Relaxed point defects in TlAl3Mo3O11 (P63mc)

Each is one defect in a periodic cell, named by the atoms that it adds and removes. Nearby atoms may have rearranged, and its site needn't be the most stable one. Unless it was free, the lattice is the bulk crystal's, which may come from another functional.

Mo in place of one O atom (Al18Mo19O65Tl6, charge +4), loosely relaxed in r2SCAN:
108
Lattice="8.4106 4.8559 0 0 9.7117 0 0 0 13.9953" pbc="T T T"
Mo 5.623 4.676 0.02
Mo 1.569 7.362 0.02
Mo 2.852 9.533 0.03
Mo 4.388 12.19 0.028
Mo 1.321 2.473 0.394
O 0.009 6.478 1.066
O 5.611 6.469 1.069
O 4.17 4.059 1.207
O 2.827 6.448 1.225
O 1.375 8.928 1.209
O 4.266 8.905 1.209
O 6.986 8.917 1.17
O 2.933 11.259 1.237
O 5.636 11.278 1.209
O 7.043 13.753 1.225
O 1.421 4.136 1.267
O 8.341 6.413 1.265
Al 2.83 4.889 2.342
Al 5.635 9.696 2.322
Al 8.395 14.528 2.343
O 2.807 3.395 3.534
O 5.616 8.243 3.536
O 1.265 10.438 3.534
O 4.356 10.433 3.547
O 6.883 10.437 3.535
O 1.548 5.601 3.556
O 4.08 5.589 3.551
O 7.136 5.569 3.557
Tl 2.806 8.099 3.555
Tl 8.388 8.104 3.619
O 0.002 8.239 3.552
Al 2.814 11.323 3.618
Tl 5.602 12.943 3.555
Al 0.003 6.469 3.661
Al 5.613 6.473 3.663
Al 2.799 4.855 4.837
Al 8.406 4.857 4.838
Al 5.591 9.719 4.828
O 2.782 1.628 5.545
O 8.401 11.334 5.549
O 5.597 6.478 5.551
O 1.419 4.064 5.931
O 7.03 4.066 5.942
O 2.795 6.441 5.943
O 8.402 6.446 5.932
O 4.21 8.934 5.934
O 6.964 8.925 5.923
O 5.579 11.304 5.935
O 4.166 4.081 5.95
O 1.349 8.915 5.951
Mo 1.533 2.35 6.985
Mo 4.049 2.372 6.989
Mo 5.618 5.019 7.002
Mo 1.263 7.186 7.001
Mo 4.331 7.223 6.991
Mo 6.85 7.205 6.976
Mo 2.773 9.869 6.989
Mo 8.398 9.886 6.973
Mo 7.122 12.057 6.988
O 5.592 3.249 8.09
O 2.783 8.095 8.091
O 8.384 8.107 8.135
O 1.347 0.807 8.246
O 2.776 3.282 8.247
O 1.409 5.622 8.245
O 4.2 5.672 8.228
O 7.049 5.676 8.244
O 5.591 8.139 8.207
O 4.195 10.525 8.227
O 6.959 10.509 8.205
O 8.4 12.944 8.227
Al 2.873 4.922 9.218
Al 5.546 9.747 9.235
Al 8.388 14.464 9.212
Al 8.188 8.226 9.874
Tl 2.98 11.23 10.336
O 7.116 4.187 10.519
O 2.736 6.314 10.52
Tl 5.569 6.518 10.547
O 4.263 9.027 10.51
O 6.781 9.036 10.453
O 5.529 11.22 10.511
Al 5.564 3.286 10.647
O 3.968 4.135 10.552
Al 2.741 8.108 10.645
O 1.207 9.067 10.55
Tl 8.354 11.342 10.553
O 1.266 4.051 10.711
O 8.339 6.603 10.725
Al 5.576 9.732 11.801
Al 2.894 5.009 11.862
Al 8.325 14.419 11.86
Mo 1.022 2.655 12.081
O 2.808 8.09 12.545
O 5.615 12.951 12.545
O 1.396 0.852 12.884
O 2.767 3.228 12.884
O 1.465 5.641 12.922
O 7.063 5.624 12.922
O 4.23 5.667 12.91
O 0.013 8.077 12.91
O 5.64 8.125 12.854
O 4.222 10.513 12.912
O 7 10.48 12.856
Mo 7.128 7.383 13.924
Mo 8.388 9.56 13.926
Mo 4.093 7.355 13.989
Mo 6.892 12.202 13.989

Mo in place of one O atom (Al18Mo19O65Tl6, charge +6), loosely relaxed in r2SCAN:
108
Lattice="8.4106 4.8559 0 0 9.7117 0 0 0 13.9953" pbc="T T T"
Mo 1.285 2.511 0.046
Mo 4.346 2.538 0.016
Mo 0.015 4.709 0.045
Mo 5.653 4.692 0.032
Mo 1.569 7.348 0.017
Mo 4.09 7.402 0.029
Mo 7.159 7.37 0.039
Mo 2.787 9.566 0.023
Mo 6.876 12.194 0.023
O 2.806 1.636 1.142
O 0.018 6.463 1.147
O 0.01 1.583 1.232
O 1.446 4.071 1.241
O 4.199 4.091 1.21
O 2.841 6.446 1.209
O 5.631 6.485 1.186
O 1.373 8.911 1.214
O 6.984 8.927 1.231
O 4.238 8.953 1.209
O 5.6 11.297 1.211
O 7.069 13.759 1.211
Al 2.815 4.861 2.273
Al 0.008 9.698 2.277
Al 5.6 9.724 2.277
Al 5.598 6.467 3.355
Al 2.773 1.622 3.513
Tl 0.002 3.239 3.468
Tl 5.602 3.234 3.548
O 2.81 3.394 3.508
O 7.129 5.548 3.49
O 1.539 5.595 3.507
O 4.056 5.581 3.483
Tl 2.801 8.092 3.542
O 5.566 8.252 3.488
O 1.267 10.399 3.504
O 4.312 10.456 3.509
O 6.836 10.459 3.506
Al 8.395 11.303 3.501
O 8.408 13.072 3.507
Al 2.783 4.845 4.75
Al 0.002 9.638 4.751
Al 5.548 9.749 4.753
O 5.503 6.422 5.436
O 2.757 1.632 5.529
O 8.392 11.285 5.53
O 0.002 1.537 5.787
O 6.936 8.94 5.797
O 1.399 4.047 5.873
O 4.154 4.084 5.888
O 2.804 6.416 5.881
O 1.349 8.877 5.905
O 4.209 8.922 5.905
O 5.557 11.304 5.9
O 7.023 13.753 5.909
Mo 6.975 7.253 6.655
Mo 1.484 2.366 6.946
Mo 5.568 4.966 6.886
Mo 4.273 7.192 6.878
Mo 8.398 9.812 6.944
Mo 2.745 9.862 6.947
Mo 7.106 12.011 6.949
Mo 4.015 2.354 6.965
Mo 1.236 7.156 6.965
O 5.585 3.25 8
O 2.803 8.065 7.993
O 4.191 5.655 8.146
O 5.605 8.043 8.141
O 2.771 3.28 8.193
O 1.421 5.616 8.191
O 6.987 5.692 8.152
O 1.317 10.462 8.159
O 4.163 10.521 8.195
O 6.912 10.468 8.162
O 8.388 12.912 8.198
Mo 7.214 7.423 9.065
Al 2.894 4.911 9.252
Al 0.129 9.527 9.254
Al 5.501 9.936 9.262
O 0.078 1.77 10.228
O 7.177 8.903 10.255
O 4.219 4.215 10.521
O 7.239 4.236 10.534
O 2.956 6.407 10.517
O 4.484 9.011 10.531
Tl 2.879 1.693 10.566
O 1.743 4.247 10.567
Tl 0.097 6.506 10.561
O 1.321 9.056 10.563
O 5.693 11.191 10.567
Al 2.882 8.174 10.701
Al 5.714 12.981 10.704
Tl 5.398 6.346 10.821
Al 0.334 3.423 10.952
Al 2.884 4.902 11.897
Al 0.037 9.58 11.965
Al 5.516 9.804 11.965
O 0.014 3.24 12.612
O 2.836 8.119 12.559
O 5.648 12.962 12.559
O 1.365 0.813 12.902
O 2.818 3.288 12.926
O 1.457 5.649 12.929
O 4.269 5.699 12.877
O 7.067 5.663 12.891
O 0.018 8.047 12.922
O 5.637 8.141 12.889
O 6.997 10.485 12.902
O 4.179 10.554 12.923

Mo in place of one O atom (Al18Mo19O65Tl6, charge -2), loosely relaxed in r2SCAN:
108
Lattice="8.4106 4.8559 0 0 9.7117 0 0 0 13.9953" pbc="T T T"
O 5.609 6.48 1.076
O 2.806 11.33 1.063
O 8.407 11.326 1.074
O 4.177 4.08 1.227
O 7.039 4.072 1.223
O 2.798 6.434 1.222
O 1.36 8.913 1.225
O 4.221 8.911 1.19
O 6.995 8.911 1.223
O 5.608 11.312 1.192
O 0.011 1.59 1.251
O 1.429 4.052 1.251
Al 5.608 9.712 2.126
Al 2.789 4.852 2.297
Al 8.406 4.87 2.297
O 5.585 8.262 3.43
O 4.294 10.467 3.372
O 6.852 10.454 3.43
O 1.258 0.732 3.53
Tl 5.602 3.298 3.526
O 2.798 3.4 3.529
O 1.529 5.589 3.522
O 4.071 5.594 3.518
O 7.139 5.594 3.521
Tl 2.747 8.066 3.535
O 8.405 13.101 3.519
Al 2.776 1.634 3.638
Al 5.604 6.488 3.635
Tl 8.37 8.113 3.632
Al 8.397 11.326 3.64
Al 5.509 9.768 4.519
Al 2.823 4.851 4.851
Al 0.014 9.697 4.853
O 5.648 6.51 5.499
O 2.83 11.314 5.512
O 8.399 11.277 5.504
O 4.189 8.91 5.716
O 5.59 11.355 5.691
O 0.043 1.566 5.91
O 1.466 4.034 5.905
O 4.185 4.069 5.902
O 2.82 6.423 5.893
O 1.375 8.908 5.903
O 7.058 13.776 5.891
Mo 1.562 2.333 6.963
Mo 0.002 4.946 6.973
Mo 5.638 5.037 6.958
Mo 1.254 7.165 6.967
Mo 4.38 7.219 6.958
Mo 6.924 7.238 6.974
Mo 5.663 9.709 7.009
Mo 2.828 9.866 6.995
Mo 4.088 12.04 6.993
Mo 7.14 12.018 6.96
O 2.813 8.081 8.044
O 5.618 12.95 8.047
O 0.038 3.211 8.099
O 2.824 3.262 8.225
O 1.445 5.643 8.238
O 7.044 5.641 8.24
O 4.204 5.671 8.211
O 1.394 10.49 8.227
O 8.405 12.953 8.21
O 5.622 8.137 8.362
O 4.247 10.497 8.382
O 7 10.491 8.375
Al 2.821 4.856 9.24
Al 0.006 9.696 9.239
Al 5.612 9.709 9.54
O 0.008 1.454 10.528
Tl 2.785 1.63 10.538
O 1.548 4.122 10.529
O 4.082 4.123 10.52
O 2.819 6.315 10.527
Tl 5.623 6.441 10.524
Tl 0.038 6.479 10.525
O 1.274 8.971 10.521
O 7.155 13.825 10.527
Al 0.017 3.227 10.648
O 4.339 8.973 10.64
O 6.886 8.972 10.638
O 5.613 11.179 10.64
Al 2.806 8.084 10.657
Al 5.616 12.952 10.656
Al 2.807 4.855 11.801
Al 0.002 9.71 11.801
Al 5.61 9.71 11.962
O 0.022 3.224 12.533
O 5.609 3.263 12.537
O 2.783 8.078 12.538
O 2.813 3.284 12.912
O 1.445 5.644 12.916
O 4.171 5.647 12.908
O 7.048 5.638 12.914
O 5.602 8.121 12.944
O 1.369 10.488 12.91
O 4.232 10.504 12.946
O 6.982 10.511 12.942
O 8.409 12.989 12.91
Mo 1.264 2.508 13.991
Mo 4.336 2.538 13.981
Mo 0.018 4.677 13.987
Mo 5.611 4.708 13.987
Mo 4.053 7.349 13.981
Mo 1.531 7.355 13.987
Mo 7.173 7.358 13.988
Mo 2.774 9.545 13.98
Mo 6.875 12.24 13.981

Mo in place of one O atom (Al18Mo19O65Tl6, charge +3, atomic moments summing to 0.9 μB), loosely relaxed in r2SCAN:
108
Lattice="8.4106 4.8559 0 0 9.7117 0 0 0 13.9953" pbc="T T T"
Mo 5.627 4.69 0.023
Mo 1.555 7.351 0.023
Mo 4.086 7.358 0.006
Mo 2.842 9.533 0.031
Mo 4.379 12.196 0.031
Mo 6.885 12.207 0.005
Mo 1.312 2.479 0.378
O 5.593 6.472 1.091
O 8.406 11.344 1.088
O 4.179 4.065 1.213
O 2.82 6.448 1.229
O 1.372 8.915 1.215
O 4.259 8.908 1.217
O 6.975 8.922 1.196
O 2.925 11.26 1.233
O 5.63 11.28 1.215
O 7.04 13.757 1.23
O 1.431 4.149 1.258
O 8.336 6.396 1.258
Al 2.824 4.887 2.333
Al 5.627 9.701 2.322
Al 8.394 14.534 2.334
O 2.806 3.399 3.533
O 5.608 8.247 3.542
O 1.262 10.437 3.534
O 4.351 10.437 3.549
O 6.876 10.443 3.541
Tl 5.599 3.234 3.552
O 1.545 5.605 3.555
O 4.074 5.591 3.551
O 7.132 5.57 3.556
Al 0 6.472 3.649
Al 5.608 6.475 3.649
Tl 2.801 8.102 3.554
Tl 8.392 8.102 3.61
Al 2.809 11.327 3.599
O 8.408 13.099 3.552
Al 2.795 4.86 4.832
Al 8.401 4.86 4.833
Al 5.591 9.72 4.828
O 2.783 1.629 5.539
O 8.4 11.341 5.548
O 5.592 6.477 5.55
O 1.417 4.069 5.932
O 4.16 4.08 5.942
O 7.024 4.069 5.937
O 2.789 6.448 5.938
O 8.398 6.448 5.933
O 1.349 8.923 5.943
O 4.212 8.934 5.932
O 6.962 8.928 5.926
O 5.582 11.307 5.933
Mo 1.532 2.352 6.979
Mo 4.054 2.374 6.98
Mo 5.607 5.018 7.001
Mo 1.258 7.2 7
Mo 4.325 7.219 6.991
Mo 6.845 7.208 6.975
Mo 2.774 9.869 6.98
Mo 8.394 9.894 6.974
Mo 7.126 12.065 6.99
O 5.591 3.249 8.086
O 2.783 8.099 8.086
O 8.379 8.112 8.135
O 1.356 0.808 8.241
O 2.781 3.276 8.241
O 1.41 5.634 8.238
O 4.183 5.666 8.225
O 7.04 5.672 8.237
O 5.585 8.139 8.207
O 4.197 10.525 8.226
O 6.957 10.515 8.208
O 8.398 12.966 8.226
Al 2.851 4.902 9.243
Al 5.553 9.742 9.242
Al 8.394 14.5 9.242
Al 8.21 8.21 9.89
Tl 3.009 11.213 10.34
O 3.993 4.134 10.55
O 7.126 4.179 10.53
O 2.748 6.309 10.53
O 1.22 9.044 10.549
O 4.27 9.024 10.516
O 6.792 9.028 10.453
O 5.535 11.214 10.516
O 1.327 4.058 10.607
Tl 5.579 6.51 10.561
O 8.365 6.537 10.612
Tl 8.365 11.34 10.561
Al 5.578 3.282 10.663
Al 2.75 8.097 10.662
Al 5.587 9.723 11.819
Al 2.889 4.984 11.872
Al 8.344 14.433 11.872
Mo 1.087 2.613 12.044
O 5.615 3.245 12.55
O 2.802 8.084 12.55
O 1.366 0.79 12.895
O 2.804 3.281 12.895
O 1.446 5.635 12.91
O 7.057 5.643 12.91
O 4.226 5.673 12.914
O 0.004 8.074 12.915
O 5.626 8.126 12.869
O 4.219 10.513 12.915
O 6.991 10.489 12.868
Mo 7.13 7.391 13.958
Mo 8.379 9.553 13.956

Mo in place of one O atom (Al18Mo19O65Tl6, charge +5, atomic moments summing to 1 μB), loosely relaxed in r2SCAN:
108
Lattice="8.4106 4.8559 0 0 9.7117 0 0 0 13.9953" pbc="T T T"
Mo 1.281 2.511 0.037
Mo 4.347 2.527 0.002
Mo 0.012 4.705 0.039
Mo 5.648 4.691 0.022
Mo 1.561 7.355 0.004
Mo 4.088 7.398 0.019
Mo 7.161 7.37 0.032
Mo 2.793 9.569 0.003
Mo 6.881 12.196 0.003
O 2.809 1.632 1.112
O 0.016 6.468 1.114
O 0.012 1.581 1.234
O 1.446 4.071 1.242
O 4.196 4.085 1.205
O 2.834 6.45 1.208
O 5.629 6.482 1.166
O 1.378 8.911 1.21
O 4.235 8.949 1.208
O 6.981 8.929 1.233
O 5.603 11.301 1.208
O 7.065 13.756 1.209
Al 2.819 4.866 2.265
Al 0.013 9.695 2.267
Al 5.6 9.729 2.266
Al 5.613 6.467 3.408
Tl 0.007 3.244 3.486
O 2.831 3.403 3.511
O 7.137 5.536 3.489
O 1.56 5.616 3.51
O 4.064 5.591 3.483
Tl 2.811 8.101 3.547
O 0.012 8.213 3.51
O 5.556 8.257 3.488
O 1.281 10.383 3.503
O 4.309 10.455 3.509
O 6.829 10.472 3.504
Tl 5.604 12.939 3.55
Al 2.773 1.629 3.574
Al 8.4 11.297 3.57
Al 2.806 4.86 4.779
Al 0.01 9.65 4.774
Al 5.561 9.753 4.776
O 5.533 6.433 5.438
O 2.767 1.643 5.518
O 8.408 11.289 5.517
O 0.023 1.551 5.786
O 6.958 8.957 5.792
O 1.415 4.058 5.868
O 4.176 4.091 5.893
O 2.824 6.439 5.884
O 1.372 8.882 5.893
O 4.218 8.932 5.893
O 5.572 11.32 5.89
O 7.035 13.755 5.897
Mo 6.962 7.256 6.685
Mo 1.492 2.369 6.938
Mo 5.606 5.003 6.912
Mo 4.33 7.209 6.908
Mo 8.402 9.823 6.938
Mo 4.023 2.368 6.964
Mo 1.255 7.159 6.963
Mo 2.765 9.88 6.952
Mo 7.131 12.019 6.952
O 5.596 3.253 8.003
O 2.81 8.078 8
O 2.775 3.29 8.19
O 1.434 5.617 8.188
O 7.101 5.594 8.169
O 4.21 5.669 8.165
O 0.006 8.058 8.196
O 5.583 8.208 8.167
O 1.346 10.484 8.167
O 4.175 10.548 8.196
O 6.946 10.489 8.169
Mo 7.154 7.374 9.091
Al 0.087 9.559 9.238
Al 5.511 9.868 9.241
Al 2.871 4.898 9.253
O 0.034 1.687 10.329
O 7.072 8.905 10.347
Tl 2.856 1.671 10.529
O 4.189 4.195 10.516
O 7.21 4.193 10.535
O 2.923 6.389 10.516
Tl 0.068 6.498 10.531
O 1.301 9.046 10.545
O 4.429 9.006 10.533
O 5.677 11.174 10.543
O 1.697 4.22 10.566
Al 2.849 8.161 10.682
Al 5.688 12.954 10.68
Tl 5.364 6.33 10.817
Al 0.258 3.392 10.915
Al 2.845 4.879 11.887
Al 0.021 9.613 11.913
Al 5.541 9.772 11.907
O 2.828 8.111 12.55
O 5.638 12.957 12.549
O 0.019 3.244 12.61
O 1.366 0.809 12.904
O 2.813 3.285 12.928
O 1.453 5.645 12.934
O 4.245 5.686 12.879
O 7.061 5.662 12.899
O 0.018 8.074 12.917
O 5.634 8.134 12.895
O 4.203 10.539 12.918
O 6.996 10.486 12.902

Mo in place of one O atom (Al18Mo19O65Tl6, charge -1, atomic moments summing to 0.9 μB), loosely relaxed in r2SCAN:
108
Lattice="8.4106 4.8559 0 0 9.7117 0 0 0 13.9953" pbc="T T T"
O 5.61 6.478 1.071
O 2.807 11.329 1.065
O 8.409 11.326 1.07
O 0.009 1.581 1.22
O 1.439 4.057 1.22
O 4.173 4.074 1.222
O 7.039 4.074 1.219
O 2.795 6.434 1.219
O 1.362 8.917 1.222
O 4.225 8.908 1.189
O 6.991 8.913 1.197
O 5.612 11.31 1.189
Al 5.608 9.711 2.135
Al 2.796 4.858 2.304
Al 8.405 4.862 2.304
O 5.596 8.259 3.431
O 6.859 10.448 3.431
O 4.296 10.468 3.373
O 1.256 0.735 3.524
Tl 5.605 3.297 3.538
O 2.795 3.401 3.523
O 1.529 5.588 3.519
O 4.073 5.594 3.52
O 7.14 5.594 3.518
Tl 2.75 8.065 3.539
O 8.406 13.099 3.521
Al 2.778 1.633 3.64
Al 5.606 6.487 3.646
Tl 8.399 8.099 3.609
Al 8.399 11.325 3.648
Al 5.511 9.767 4.518
Al 2.819 4.853 4.853
Al 0.011 9.7 4.854
O 5.649 6.51 5.509
O 2.827 11.317 5.513
O 8.4 11.277 5.511
O 4.18 8.904 5.706
O 5.593 11.355 5.705
O 0.029 1.582 5.901
O 1.448 4.04 5.899
O 4.183 4.07 5.901
O 2.819 6.423 5.898
O 1.372 8.91 5.901
O 7.059 13.773 5.897
Mo 1.563 2.336 6.971
Mo 0.011 4.957 6.989
Mo 5.636 5.032 6.961
Mo 1.262 7.171 6.963
Mo 4.379 7.225 6.964
Mo 6.925 7.225 6.989
Mo 5.642 9.696 7.007
Mo 2.828 9.863 6.988
Mo 4.086 12.046 6.989
Mo 7.144 12.019 6.965
O 2.813 8.086 8.045
O 5.617 12.947 8.047
O 0.04 3.214 8.11
O 2.819 3.268 8.217
O 7.036 5.636 8.241
O 1.442 5.657 8.241
O 4.201 5.668 8.208
O 1.385 10.493 8.217
O 8.406 12.953 8.208
O 5.623 8.134 8.368
O 4.236 10.504 8.379
O 6.985 10.486 8.37
Al 2.821 4.861 9.244
Al 0.006 9.695 9.243
Al 5.61 9.71 9.542
O 0.006 1.454 10.528
Tl 2.784 1.631 10.532
O 1.547 4.124 10.528
O 4.08 4.121 10.521
O 2.819 6.317 10.53
Tl 5.62 6.439 10.522
Tl 0.037 6.481 10.52
O 1.275 8.974 10.521
O 7.154 13.825 10.53
Al 0.016 3.228 10.636
O 4.34 8.975 10.646
O 6.886 8.973 10.642
O 5.613 11.178 10.646
Al 2.806 8.086 10.658
Al 5.615 12.951 10.656
Al 2.807 4.854 11.794
Al 0.004 9.71 11.794
Al 5.612 9.71 11.957
O 0.024 3.224 12.539
O 5.61 3.261 12.542
O 2.785 8.08 12.543
O 2.809 3.277 12.911
O 1.441 5.642 12.918
O 4.174 5.644 12.909
O 7.049 5.644 12.917
O 0.003 8.132 12.91
O 1.371 10.498 12.91
O 6.989 10.507 12.95
O 5.61 8.119 12.951
O 4.234 10.505 12.956
Mo 1.273 2.503 13.987
Mo 4.34 2.532 13.985
Mo 0.021 4.686 13.984
Mo 5.606 4.704 13.989
Mo 4.053 7.344 13.982
Mo 1.533 7.361 13.99
Mo 7.166 7.351 13.985
Mo 2.781 9.545 13.985
Mo 6.879 12.242 13.982

Mo in place of one Al atom (Al17Mo19O66Tl6, charge +1, atomic moments summing to 1.9 μB), loosely relaxed in r2SCAN:
108
Lattice="8.4106 4.8559 0 0 9.7117 0 0 0 13.9953" pbc="T T T"
O 0.005 6.479 1.045
O 5.627 6.461 1.046
O 2.802 11.323 1.047
O 0.024 1.637 1.211
O 1.439 4.071 1.195
O 4.169 4.057 1.198
O 2.822 6.426 1.192
O 1.44 8.88 1.188
O 4.255 8.908 1.191
O 6.98 8.927 1.197
O 5.603 11.284 1.195
O 7.007 13.727 1.21
Al 2.806 4.856 2.275
Mo 8.401 4.86 2.293
Al 5.608 9.708 2.274
O 2.812 3.398 3.528
O 1.534 5.577 3.525
O 4.056 5.596 3.532
O 5.592 8.255 3.532
O 4.347 10.448 3.525
O 6.873 10.432 3.528
O 1.287 0.751 3.591
Tl 5.561 3.222 3.56
O 7.099 5.612 3.646
Tl 2.836 8.073 3.554
Tl 8.4 8.138 3.561
O 8.403 13.077 3.594
Al 2.843 1.641 3.681
Al 5.561 6.499 3.701
Al 8.409 11.283 3.683
Al 2.798 4.859 4.833
Al 5.601 9.713 4.833
Al 8.378 4.871 4.964
O 2.803 1.627 5.549
O 8.402 11.324 5.55
O 5.583 6.487 5.564
O 1.422 4.063 5.911
O 4.17 4.069 5.923
O 7.018 4.06 5.939
O 2.793 6.448 5.914
O 8.402 6.456 5.939
O 1.358 8.926 5.929
O 4.22 8.922 5.913
O 6.971 8.919 5.923
O 5.601 11.301 5.913
Mo 4.065 2.349 6.998
Mo 1.54 2.359 7.001
Mo 5.591 5.024 7.009
Mo 1.255 7.198 7
Mo 4.326 7.213 7.003
Mo 6.854 7.211 7.01
Mo 2.804 9.879 6.999
Mo 8.408 9.87 6.998
Mo 7.136 12.052 7.001
O 5.601 3.24 8.089
O 2.788 8.101 8.087
O 8.404 8.095 8.089
O 1.37 0.797 8.217
O 2.804 3.276 8.215
O 1.429 5.645 8.214
O 4.162 5.655 8.221
O 7.031 5.651 8.223
O 5.594 8.134 8.22
O 4.235 10.506 8.214
O 6.975 10.499 8.216
O 8.404 12.982 8.217
Al 2.799 4.855 9.288
Al 8.409 4.856 9.298
Al 5.605 9.714 9.287
O 0 1.461 10.529
O 1.537 4.122 10.512
O 4.071 4.124 10.511
O 7.145 4.124 10.529
O 2.803 6.317 10.514
Tl 0.002 6.475 10.527
Tl 5.611 6.471 10.53
O 1.27 8.978 10.524
O 4.341 8.981 10.514
O 6.875 8.978 10.511
O 5.609 11.174 10.511
Tl 2.804 11.327 10.527
Al 0.001 3.237 10.615
Al 2.808 8.09 10.614
Al 5.608 12.947 10.614
Al 2.805 4.852 11.793
Al 0.01 9.706 11.824
Al 5.61 9.711 11.793
O 0.006 3.251 12.51
O 2.83 8.078 12.508
O 5.597 12.936 12.509
O 2.807 3.268 12.881
O 1.441 5.639 12.889
O 4.187 5.632 12.881
O 7.062 5.634 12.939
O 0.008 8.125 12.912
O 5.625 8.126 12.882
O 1.378 10.498 12.911
O 4.247 10.5 12.889
O 6.984 10.503 12.879
Mo 1.286 2.532 13.947
Mo 1.564 7.342 13.949
Mo 2.834 9.543 13.95
Mo 6.859 12.187 13.947
Mo 0.005 4.7 13.968
Mo 5.585 4.691 13.951
Mo 4.084 7.352 13.965
Mo 7.139 7.383 13.951
Mo 4.342 12.212 13.968

Mo in place of one Al atom (Al17Mo19O66Tl6, charge +2, atomic moments summing to 0.9 μB), loosely relaxed in r2SCAN:
108
Lattice="8.4106 4.8559 0 0 9.7117 0 0 0 13.9953" pbc="T T T"
O 2.807 11.331 1.047
O 0.008 6.485 1.051
O 5.624 6.473 1.052
O 0.026 1.648 1.215
O 1.442 4.076 1.193
O 4.176 4.07 1.196
O 2.818 6.435 1.196
O 1.434 8.907 1.206
O 4.25 8.922 1.193
O 6.981 8.934 1.196
O 5.612 11.293 1.196
O 7.012 13.754 1.259
Al 2.806 4.86 2.278
Mo 8.404 4.857 2.296
Al 5.61 9.712 2.278
O 1.286 0.748 3.523
O 2.816 3.401 3.522
O 1.533 5.572 3.524
O 4.054 5.598 3.529
O 5.59 8.257 3.526
O 6.875 10.425 3.528
O 4.352 10.452 3.521
Tl 5.55 3.206 3.591
O 7.106 5.596 3.592
Tl 2.847 8.059 3.58
Tl 8.403 8.157 3.584
O 8.396 13.073 3.593
Al 2.856 1.651 3.678
Al 5.553 6.506 3.691
Al 8.409 11.274 3.692
Al 2.799 4.856 4.84
Al 5.602 9.707 4.841
Al 8.373 4.835 4.995
O 2.797 1.616 5.539
O 5.592 6.474 5.552
O 8.402 11.319 5.553
O 7.007 4.046 5.932
O 1.419 4.055 5.905
O 4.17 4.062 5.915
O 2.793 6.445 5.911
O 8.402 6.44 5.912
O 1.364 8.915 5.916
O 4.22 8.915 5.906
O 6.974 8.91 5.915
O 5.602 11.297 5.91
Mo 4.066 2.348 6.994
Mo 1.536 2.351 6.997
Mo 5.586 5.014 7.01
Mo 1.259 7.193 7.004
Mo 4.328 7.208 6.997
Mo 6.858 7.205 7.004
Mo 2.804 9.868 6.998
Mo 8.406 9.857 6.999
Mo 7.133 12.043 7.009
O 5.596 3.232 8.092
O 2.793 8.094 8.088
O 8.405 8.085 8.086
O 1.367 0.789 8.209
O 2.799 3.268 8.209
O 1.428 5.639 8.211
O 7.031 5.644 8.215
O 4.163 5.65 8.215
O 5.598 8.126 8.213
O 4.232 10.501 8.207
O 6.975 10.492 8.215
O 8.404 12.977 8.215
Al 2.799 4.851 9.282
Al 8.407 4.853 9.296
Al 5.602 9.71 9.282
O 1.537 4.124 10.515
O 4.069 4.123 10.512
O 7.145 4.125 10.535
O 2.804 6.315 10.514
O 8.408 6.318 10.531
Tl 0.002 6.475 10.517
Tl 5.609 6.473 10.517
O 1.266 8.977 10.53
O 4.341 8.98 10.516
O 6.872 8.98 10.514
O 5.606 11.173 10.512
Tl 2.802 11.328 10.513
Al 0 3.238 10.61
Al 2.806 8.09 10.609
Al 5.607 12.947 10.611
Al 2.807 4.853 11.784
Al 0.008 9.715 11.818
Al 5.607 9.714 11.784
O 0.004 3.259 12.516
O 2.827 8.083 12.517
O 5.601 12.944 12.52
O 1.376 0.794 12.916
O 2.808 3.274 12.89
O 4.194 5.635 12.884
O 1.448 5.657 12.894
O 0.003 8.145 12.944
O 5.626 8.129 12.889
O 4.243 10.502 12.894
O 6.976 10.519 12.886
O 7.064 5.637 12.958
Mo 1.289 2.536 13.944
Mo 5.576 4.712 13.949
Mo 2.84 9.559 13.946
Mo 6.872 12.184 13.945
Mo 0.009 4.705 13.975
Mo 1.562 7.337 13.954
Mo 4.082 7.364 13.975
Mo 7.134 7.397 13.954
Mo 4.346 12.22 13.979
